Relaxed structures from a DFT study of the threading screw (c-type) dislocation in AlN (P63mc)

They can include metastable forms and reference structures, such as a clean host or a free molecule. Learned potentials proposed many of the starting structures, and made any amorphous part.

A clean dipole's atoms and cell (336 Al and 336 N atoms), relaxed in r2SCAN:
672
Lattice="17.166 -18.8354 2.5512 20.1113 18.8354 -2.5131 0 0 9.9566" pbc="T T T"
N 15.001 12.996 -1.364
N 16.54 10.302 -1.321
N 22.728 10.329 -1.306
N 24.274 13.021 -1.3
N 19.634 10.316 -1.237
N 18.085 13.012 -1.18
N 21.181 13.026 -1.165
N 19.621 15.72 -0.963
N 22.72 15.728 -1.01
Al 13.405 8.527 -0.936
Al 25.855 8.535 -0.94
Al 14.968 11.197 -0.82
Al 24.298 11.219 -0.782
Al 14.952 5.826 -0.69
Al 24.289 5.867 -0.734
Al 16.518 8.511 -0.715
Al 22.739 8.539 -0.718
Al 18.076 11.204 -0.656
Al 21.186 5.841 -0.558
Al 19.63 8.522 -0.641
Al 21.187 11.218 -0.646
Al 16.522 13.887 -0.6
Al 22.741 13.906 -0.566
Al 18.071 5.829 -0.548
Al 19.63 13.899 -0.512
Al 16.504 3.14 -0.368
Al 22.749 3.162 -0.39
Al 19.633 3.151 -0.317
Al 18.066 16.58 -0.305
Al 21.173 16.59 -0.3
N 4.101 3.185 -0.242
Al 14.924 0.476 -0.035
Al 18.083 0.466 -0.026
Al 21.199 0.476 -0.017
Al 24.291 0.484 -0.027
N 8.505 0.767 -0.017
N 32.002 3.119 -0.044
N 7.124 3.341 0.027
Al 2.549 2.242 0.21
Al 33.606 2.21 0.327
Al 5.634 2.262 0.332
Al 13.425 -2.222 0.449
Al 22.797 -2.206 0.362
N 30.463 5.836 0.379
N 8.788 5.865 0.446
N 28.89 3.191 0.502
N 27.578 -3.086 0.576
Al 25.891 -2.204 0.618
Al 30.47 2.217 0.595
N 10.338 8.539 0.63
N 28.923 8.53 0.635
Al 8.657 2.518 0.682
N 10.377 3.208 0.664
Al 32.044 4.896 0.733
Al 24.358 -4.897 0.776
N 8.806 -3.067 0.82
Al 7.147 5.033 0.808
N 27.361 5.86 0.805
N 7.264 -5.806 0.925
N 29.059 -5.816 0.852
Al 11.947 -4.95 0.883
N 11.886 5.835 0.898
Al 8.748 7.646 1.047
N 13.434 8.516 0.963
N 25.82 8.545 0.961
Al 10.394 -7.626 1.118
Al 25.916 -7.588 1.068
N 10.688 -0.323 1.066
Al 28.956 4.933 1.15
N 15.002 11.181 1.079
N 24.272 11.236 1.12
Al 27.463 -4.884 1.201
N 30.63 -3.132 1.203
Al 10.446 -2.237 1.152
N 25.738 3.261 1.215
N 14.963 5.786 1.21
N 24.246 5.88 1.162
N 16.53 8.494 1.184
N 22.713 8.547 1.182
N 18.083 11.21 1.244
Al 8.854 -4.896 1.331
N 5.691 -3.136 1.297
N 13.374 3.03 1.348
Al 10.297 4.933 1.291
N 21.174 5.822 1.343
N 19.625 8.516 1.26
N 21.174 11.232 1.254
N 16.548 13.901 1.3
N 22.725 13.932 1.334
Al 29.017 -7.61 1.432
N 18.072 5.802 1.353
Al 11.849 7.63 1.42
Al 27.407 7.64 1.388
N 19.631 13.921 1.388
Al 7.3 -7.609 1.458
N 33.691 -3.124 1.514
Al 27.291 2.263 1.547
N 16.509 3.09 1.537
N 22.732 3.119 1.508
Al 13.406 10.309 1.53
N 19.632 3.113 1.584
Al 25.851 10.329 1.566
N 18.083 16.61 1.593
N 21.173 16.62 1.6
Al 30.591 -4.959 1.672
Al 5.733 -4.941 1.743
N 7.008 -0.506 1.682
Al 13.381 4.901 1.725
Al 25.83 5.026 1.658
Al 14.953 7.607 1.705
Al 24.286 7.667 1.694
Al 14.995 12.945 1.727
Al 29.078 -2.297 1.76
N 1.021 -0.415 1.812
N 4.09 -0.401 1.77
N 32.128 -0.414 1.822
Al 16.527 10.288 1.759
Al 19.634 10.313 1.841
Al 22.739 10.334 1.776
Al 24.297 13.015 1.786
Al 7.233 -2.287 1.894
N 35.207 -0.422 1.859
N 14.947 0.372 1.856
N 18.097 0.417 1.871
N 21.224 0.426 1.884
N 24.377 0.397 1.876
Al 11.844 2.106 1.935
Al 22.746 4.953 1.926
Al 18.074 7.614 1.855
Al 21.186 7.634 1.851
Al 18.084 12.992 1.898
Al 21.188 13.012 1.914
N 29.056 -0.394 1.994
Al 8.608 0.457 1.972
Al 16.51 4.923 1.956
Al 19.632 4.938 2.017
Al 32.131 -2.262 2.124
Al 4.172 -2.242 2.12
N 2.559 2.28 2.111
Al 24.314 2.276 2.113
Al 19.63 15.69 2.115
Al 22.74 15.703 2.067
N 18.159 -15.678 2.244
N 16.564 -2.28 2.192
N 19.685 -2.261 2.179
N 11.659 0.181 2.19
Al 14.956 2.221 2.183
N 5.667 2.275 2.227
N 33.602 2.264 2.232
N 15.035 -15.696 2.292
N 13.441 -2.353 2.341
N 22.806 -2.262 2.263
Al 18.081 2.25 2.258
Al 21.199 2.262 2.254
N 18.141 -4.946 2.408
N 16.59 -13.01 2.462
N 19.707 -12.983 2.472
N 18.147 -10.313 2.549
N 19.703 -7.617 2.549
N 15.032 -4.972 2.507
N 21.259 -4.936 2.461
N 25.909 -2.364 2.511
Al 2.567 0.444 2.494
Al 5.629 0.423 2.514
Al 36.754 0.437 2.546
N 30.477 2.309 2.486
N 8.758 2.362 2.513
N 13.462 -13.023 2.596
N 22.805 -12.922 2.638
N 15.032 -10.339 2.619
N 21.257 -10.281 2.625
N 16.59 -7.641 2.559
Al 13.442 -0.524 2.631
Al 16.552 -0.446 2.56
Al 19.669 -0.428 2.568
Al 22.79 -0.417 2.599
Al 33.665 0.424 2.571
Al 30.637 0.476 2.581
N 32.034 4.938 2.634
N 13.484 -7.671 2.715
N 22.823 -7.615 2.689
N 24.37 -4.951 2.674
Al 25.904 -0.544 2.685
N 7.205 4.981 2.703
Al 16.611 -16.607 2.759
N 11.917 -10.327 2.831
N 11.931 -5.03 2.771
Al 18.135 -3.123 2.85
Al 4.11 3.138 2.831
N 24.39 -10.286 2.851
Al 15.038 -3.152 2.941
Al 21.242 -3.11 2.89
N 8.787 7.624 2.947
Al 15.046 -13.927 3.04
Al 18.155 -13.911 2.983
N 10.363 -7.638 3.017
N 25.944 -7.609 2.967
N 10.362 -2.445 3.011
N 27.901 -0.339 2.998
Al 32.057 3.115 3.039
N 28.907 4.933 3.05
Al 21.254 -13.885 3.063
Al 16.602 -11.23 3.133
Al 19.702 -11.204 3.139
Al 18.153 -8.519 3.141
Al 16.602 -5.834 3.08
Al 19.698 -5.809 3.062
N 27.503 -4.941 3.096
Al 24.332 -3.127 3.079
Al 7.217 3.132 3.08
Al 15.057 -8.55 3.221
Al 21.248 -8.494 3.212
Al 22.797 -5.81 3.198
N 8.792 -4.952 3.234
N 10.347 4.868 3.193
Al 13.494 -11.241 3.272
Al 22.793 -11.163 3.299
N 29.054 -7.618 3.331
Al 13.516 -5.881 3.257
Al 11.987 -3.262 3.297
N 11.882 7.602 3.319
N 27.371 7.631 3.29
Al 11.948 -8.543 3.445
Al 24.358 -8.495 3.425
N 7.259 -7.608 3.36
N 13.43 10.309 3.431
Al 10.395 -11.225 3.547
Al 25.9 -5.814 3.498
N 27.252 2.314 3.451
Al 8.75 5.825 3.517
Al 30.51 5.812 3.459
N 25.826 10.331 3.467
Al 10.394 -5.854 3.605
N 30.666 -5.014 3.563
N 5.7 -4.912 3.648
N 29.208 -2.531 3.594
Al 10.335 -0.708 3.572
Al 28.929 3.144 3.566
N 13.447 4.893 3.618
N 25.793 4.993 3.552
N 14.981 7.605 3.605
N 24.266 7.653 3.593
N 14.985 13.002 3.626
Al 27.468 -3.174 3.669
Al 10.3 8.529 3.711
Al 28.96 8.519 3.716
N 16.536 10.305 3.658
N 19.635 10.321 3.742
N 22.731 10.343 3.676
N 24.293 13.052 3.687
Al 8.843 -8.524 3.765
Al 27.462 -8.507 3.75
N 7.225 -2.271 3.772
N 8.826 0.168 3.773
N 11.956 2.131 3.826
Al 10.237 3.047 3.785
N 22.724 4.937 3.826
N 18.084 7.612 3.755
N 21.18 7.629 3.751
N 18.084 13.016 3.799
N 21.186 13.035 3.815
Al 29.023 -5.835 3.926
Al 8.809 -3.207 3.916
N 16.537 4.91 3.855
N 19.634 4.923 3.916
Al 27.411 5.85 3.894
Al 7.288 -5.835 4.011
N 32.177 -2.252 4.016
N 4.16 -2.208 4.023
N 24.259 2.248 4.005
Al 11.85 5.814 3.958
Al 13.401 8.518 4.04
Al 25.854 8.539 4.041
N 19.622 15.725 4.017
N 22.741 15.746 3.971
N 15.013 2.201 4.075
N 18.101 2.225 4.156
N 21.19 2.236 4.152
Al 24.285 5.88 4.249
Al 14.962 11.197 4.161
Al 24.305 11.237 4.197
Al 30.669 -3.306 4.332
Al 29.228 -0.808 4.337
Al 25.821 3.245 4.253
Al 14.961 5.831 4.282
Al 16.517 8.514 4.261
Al 19.631 8.527 4.338
Al 22.739 8.549 4.263
Al 18.075 11.208 4.323
Al 21.188 11.226 4.334
Al 5.737 -3.144 4.411
N 30.618 0.416 4.428
N 2.603 0.474 4.394
N 5.734 0.47 4.405
N 36.766 0.466 4.445
Al 27.181 0.69 4.406
Al 13.427 3.154 4.407
Al 18.077 5.834 4.43
Al 21.189 5.848 4.419
Al 16.517 13.89 4.378
Al 22.748 13.92 4.413
N 13.606 -0.55 4.483
N 16.615 -0.482 4.451
N 19.679 -0.462 4.465
N 22.744 -0.453 4.495
N 25.736 -0.46 4.516
N 33.671 0.453 4.47
Al 19.63 13.904 4.468
Al 33.702 -3.168 4.591
Al 7.39 -0.431 4.631
Al 16.538 3.149 4.617
Al 22.75 3.175 4.584
N 16.612 -16.567 4.661
N 18.149 -3.153 4.75
N 4.15 3.164 4.732
Al 19.646 3.158 4.663
Al 18.059 16.58 4.677
Al 21.179 16.595 4.681
N 15.046 -3.181 4.841
N 21.264 -3.14 4.792
N 15.041 -13.894 4.941
N 18.161 -13.883 4.883
Al 1.051 -0.453 4.891
Al 4.176 -0.454 4.857
Al 32.135 -0.499 4.905
Al 35.224 -0.469 4.943
Al 15.089 0.449 4.936
Al 24.265 0.508 4.936
N 32.018 3.12 4.941
N 21.276 -13.869 4.963
N 16.602 -11.215 5.034
N 19.717 -11.194 5.04
N 18.159 -8.52 5.042
N 16.601 -5.849 4.98
N 19.714 -5.825 4.963
N 24.385 -3.135 4.981
Al 12.144 0.433 4.958
Al 18.137 0.464 4.952
Al 21.21 0.479 4.962
N 7.308 3.165 5.007
N 15.05 -8.553 5.122
N 21.274 -8.5 5.112
N 22.835 -5.819 5.099
N 13.479 -11.222 5.174
N 22.829 -11.176 5.199
N 13.51 -5.913 5.156
N 12.027 -3.344 5.165
Al 2.577 2.237 5.184
Al 18.168 -15.705 5.324
N 11.92 -8.543 5.348
N 24.395 -8.506 5.326
Al 16.601 -2.235 5.275
Al 19.696 -2.221 5.26
Al 22.795 -2.202 5.346
N 10.797 -0.809 5.31
Al 5.69 2.231 5.29
Al 33.621 2.21 5.309
Al 15.057 -15.717 5.369
N 10.362 -11.223 5.448
N 25.953 -5.818 5.4
Al 13.518 -2.263 5.443
N 30.467 5.821 5.358
N 8.802 5.857 5.412
Al 16.605 -13.023 5.541
Al 19.708 -13.005 5.549
N 10.359 -5.855 5.512
Al 18.153 -4.921 5.488
Al 21.256 -4.906 5.542
N 27.49 -3.115 5.541
N 28.902 3.115 5.457
Al 18.154 -10.316 5.627
Al 16.605 -7.631 5.638
Al 19.704 -7.606 5.629
Al 15.058 -4.948 5.583
Al 25.876 -2.166 5.61
Al 30.51 2.163 5.555
N 10.337 8.542 5.61
N 28.926 8.532 5.615
Al 13.497 -13.03 5.675
Al 22.796 -12.98 5.726
Al 15.055 -10.342 5.699
Al 21.253 -10.292 5.706
N 8.808 -8.525 5.666
N 27.499 -8.519 5.651
N 10.368 3.125 5.704
Al 32.053 4.891 5.716
Al 7.191 4.971 5.748
Al 13.517 -7.672 5.803
Al 22.811 -7.598 5.769
N 29.046 -5.815 5.826
Al 24.359 -4.895 5.754
N 8.806 -3.17 5.797
N 27.381 5.833 5.787
Al 11.947 -10.337 5.912
Al 24.366 -10.297 5.928
N 7.261 -5.818 5.915
Al 12.004 -5.043 5.887
Al 10.518 -2.521 5.901
N 11.901 5.835 5.852
N 13.435 8.527 5.939
N 25.832 8.541 5.939
Al 25.914 -7.597 6.048
Al 8.717 2.388 5.952
Al 8.747 7.644 6.024
Al 10.396 -7.639 6.097
N 25.857 3.117 6.134
Al 28.971 4.893 6.117
N 24.281 5.837 6.144
N 14.992 11.207 6.058
N 24.283 11.245 6.095
Al 27.444 -4.889 6.172
N 30.589 -3.131 6.205
Al 10.299 4.95 6.221
N 14.994 5.833 6.184
N 16.537 8.516 6.161
N 19.633 8.521 6.238
N 22.729 8.538 6.162
N 18.086 11.217 6.222
N 21.181 11.231 6.233
Al 8.846 -4.939 6.344
N 5.761 -3.044 6.315
N 28.914 -0.382 6.298
N 27.55 0.358 6.301
N 13.49 3.177 6.295
N 18.088 5.816 6.33
N 21.189 5.823 6.32
N 16.544 13.909 6.274
N 22.731 13.936 6.311
Al 7.296 -7.615 6.443
Al 29.012 -7.611 6.404
Al 11.85 7.634 6.389
Al 27.413 7.624 6.368
N 19.632 13.921 6.366
N 33.681 -3.12 6.489
N 16.553 3.12 6.516
N 22.769 3.119 6.487
Al 13.403 10.32 6.508
Al 25.862 10.333 6.543
Al 28.969 -2.257 6.607
Al 27.463 2.253 6.577
N 19.656 3.12 6.563
Al 25.867 4.942 6.614
N 18.076 16.608 6.573
N 21.17 16.62 6.578
Al 30.566 -4.953 6.667
Al 5.761 -4.891 6.723
N 7.439 -0.183 6.66
Al 13.421 4.978 6.715
Al 14.965 7.637 6.687
Al 24.305 7.644 6.67
Al 16.524 10.308 6.737
Al 14.976 12.982 6.7
Al 7.349 -2.117 6.821
N 1.041 -0.411 6.79
N 4.179 -0.378 6.753
N 32.046 -0.418 6.806
N 35.192 -0.423 6.841
N 15.121 0.421 6.832
N 24.388 0.417 6.842
N 12.294 0.571 6.785
Al 11.941 2.341 6.836
Al 18.079 7.626 6.833
Al 21.194 7.634 6.829
Al 19.637 10.317 6.82
Al 22.75 10.332 6.751
Al 24.31 13.026 6.758
N 18.154 0.425 6.854
N 21.25 0.429 6.863
Al 16.526 4.945 6.935
Al 22.757 4.949 6.909
Al 18.08 12.997 6.876
Al 21.192 13.013 6.891
Al 19.642 4.944 6.996
Al 22.74 15.703 7.047
Al 32.109 -2.268 7.098
Al 4.195 -2.218 7.109
Al 10.726 -0.418 7.095
N 2.568 2.286 7.082
Al 14.992 2.264 7.146
Al 24.348 2.269 7.106
Al 19.626 15.69 7.093
N 18.179 -15.683 7.224
N 16.597 -2.268 7.177
N 19.706 -2.259 7.161
N 22.83 -2.249 7.246
N 5.688 2.349 7.186
Al 18.103 2.258 7.236
Al 21.219 2.265 7.232
N 33.59 2.257 7.207
N 15.047 -15.695 7.271
N 13.498 -2.246 7.34
N 16.596 -13.009 7.442
N 18.149 -4.946 7.388
N 21.27 -4.933 7.441
Al 5.738 0.489 7.44
N 19.722 -12.993 7.451
N 18.152 -10.315 7.528
N 16.59 -7.636 7.539
N 19.709 -7.619 7.528
N 15.034 -4.953 7.484
N 25.979 -2.251 7.512
Al 33.624 0.418 7.543
Al 36.752 0.436 7.521
Al 2.597 0.452 7.464
N 30.437 2.226 7.468
N 13.467 -13.02 7.578
N 22.835 -12.97 7.621
N 15.032 -10.333 7.601
N 21.27 -10.293 7.604
Al 13.606 -0.401 7.604
Al 16.618 -0.432 7.555
Al 19.698 -0.425 7.552
Al 22.814 -0.406 7.584
Al 25.973 -0.4 7.61
Al 30.461 0.378 7.557
N 32.021 4.914 7.614
N 7.203 5.048 7.634
Al 16.625 -16.606 7.738
N 13.48 -7.647 7.702
N 22.832 -7.607 7.668
N 24.393 -4.916 7.65
N 11.915 -10.322 7.812
N 24.396 -10.289 7.827
N 11.938 -4.955 7.779
Al 18.151 -3.123 7.829
N 10.442 -2.196 7.795
N 8.745 2.484 7.778
Al 4.1 3.151 7.814
N 25.95 -7.592 7.949
Al 15.05 -3.128 7.913
Al 21.262 -3.106 7.87
N 8.779 7.659 7.923
Al 15.051 -13.926 8.02
Al 18.163 -13.912 7.962
Al 21.266 -13.902 8.048
N 10.363 -7.609 7.996
Al 19.706 -5.809 8.04
Al 24.386 -3.079 8.049
Al 32.022 3.077 8.011
N 28.906 4.915 8.017
Al 16.604 -11.227 8.113
Al 19.708 -11.208 8.117
Al 18.154 -8.517 8.12
Al 16.602 -5.826 8.057
N 27.517 -4.891 8.08
Al 8.788 0.687 8.137
Al 7.114 3.268 8.124
N 10.348 4.995 8.116
Al 15.053 -8.539 8.203
Al 21.258 -8.496 8.188
Al 13.513 -5.846 8.247
Al 22.815 -5.793 8.172
N 8.821 -4.849 8.243
Al 11.964 -3.13 8.246
Al 13.493 -11.237 8.253
Al 22.807 -11.183 8.273
N 7.271 -7.584 8.343
N 29.053 -7.601 8.306
N 11.888 7.628 8.292
N 27.371 7.622 8.266
Al 11.943 -8.531 8.425
Al 24.364 -8.491 8.402
N 27.246 2.295 8.415
Al 30.502 5.805 8.437
N 13.435 10.314 8.409
N 25.829 10.329 8.442
Al 10.394 -11.232 8.526
Al 25.913 -5.789 8.478
N 29.165 -2.249 8.482
N 25.793 4.951 8.509
Al 8.735 5.874 8.497
Al 10.4 -5.814 8.59
N 5.722 -4.874 8.617
N 30.627 -4.941 8.557
Al 27.506 -3.111 8.645
Al 28.893 3.146 8.601
N 13.427 4.91 8.62
N 14.982 7.607 8.588
N 24.27 7.641 8.567
Al 8.848 -8.516 8.746
Al 27.464 -8.5 8.727
N 7.261 -2.089 8.722
N 11.854 2.269 8.701
N 18.083 7.608 8.733
N 21.179 7.621 8.729
Al 10.3 8.545 8.687
Al 28.958 8.517 8.693
Al 10.311 3.265 8.769
N 16.527 4.91 8.835
N 22.722 4.926 8.807
Al 29.016 -5.821 8.913
Al 8.907 -3.034 8.873
N 19.629 4.919 8.895
Al 27.4 5.838 8.864
Al 7.31 -5.795 8.988
N 4.159 -2.192 9.004
N 32.175 -2.237 8.985
N 14.955 2.221 9.045
N 24.266 2.229 9
Al 11.847 5.859 8.954
N 18.077 2.226 9.135
N 21.182 2.232 9.128
Al 30.598 -3.19 9.271
N 5.603 0.542 9.324
Al 25.829 3.218 9.284
Al 5.762 -3.111 9.357
N 2.555 0.488 9.359
N 33.66 0.458 9.434
N 36.749 0.468 9.417
Al 13.357 3.134 9.396
Al 29.048 -0.638 9.545
N 16.508 -0.455 9.454
N 19.647 -0.455 9.451
N 22.745 -0.452 9.48
N 25.775 -0.478 9.505
N 13.289 -0.406 9.504
N 30.572 0.382 9.495
Al 11.557 0.46 9.455
N 16.611 -16.568 9.638
Al 33.688 -3.164 9.569
N 18.12 -3.139 9.729
Al 27.184 0.759 9.651
N 14.977 -3.136 9.814
N 21.255 -3.134 9.77
Al 4.106 -0.434 9.824
Al 7.091 -0.421 9.82
N 15.036 -13.898 9.919
N 18.158 -13.881 9.861
N 21.271 -13.855 9.946
N 19.704 -5.816 9.94
N 24.392 -3.139 9.946
Al 1.027 -0.452 9.867
Al 32.134 -0.5 9.881
Al 35.211 -0.465 9.913
N 16.595 -11.21 10.012
N 19.711 -11.187 10.017
N 18.15 -8.511 10.02
N 16.579 -5.829 9.958
N 15.035 -8.536 10.101
N 21.268 -8.49 10.087
N 13.47 -5.854 10.14
N 22.834 -5.811 10.073
N 11.841 -3.174 10.144
N 13.473 -11.226 10.153
N 22.822 -11.15 10.169
Al 19.68 -2.218 10.236
Al 15.047 -15.724 10.348
Al 18.167 -15.705 10.3
N 11.913 -8.534 10.324
N 24.394 -8.489 10.302
Al 16.558 -2.223 10.251
N 10.361 -11.228 10.425
N 25.964 -5.8 10.379
Al 16.599 -13.022 10.518
Al 19.701 -12.997 10.529
N 10.343 -5.839 10.483
Al 18.14 -4.912 10.465
Al 21.251 -4.903 10.517
Al 18.147 -10.31 10.605
N 8.81 -8.525 10.643
N 27.502 -8.505 10.626
Al 16.594 -7.619 10.616
Al 19.697 -7.599 10.605
Al 15.034 -4.921 10.565
Al 13.487 -13.041 10.652
Al 22.787 -12.945 10.696
Al 15.046 -10.335 10.676
Al 21.245 -10.28 10.682
Al 22.806 -7.591 10.745
Al 13.499 -7.642 10.777
Al 11.943 -10.333 10.888
Al 24.358 -10.277 10.906
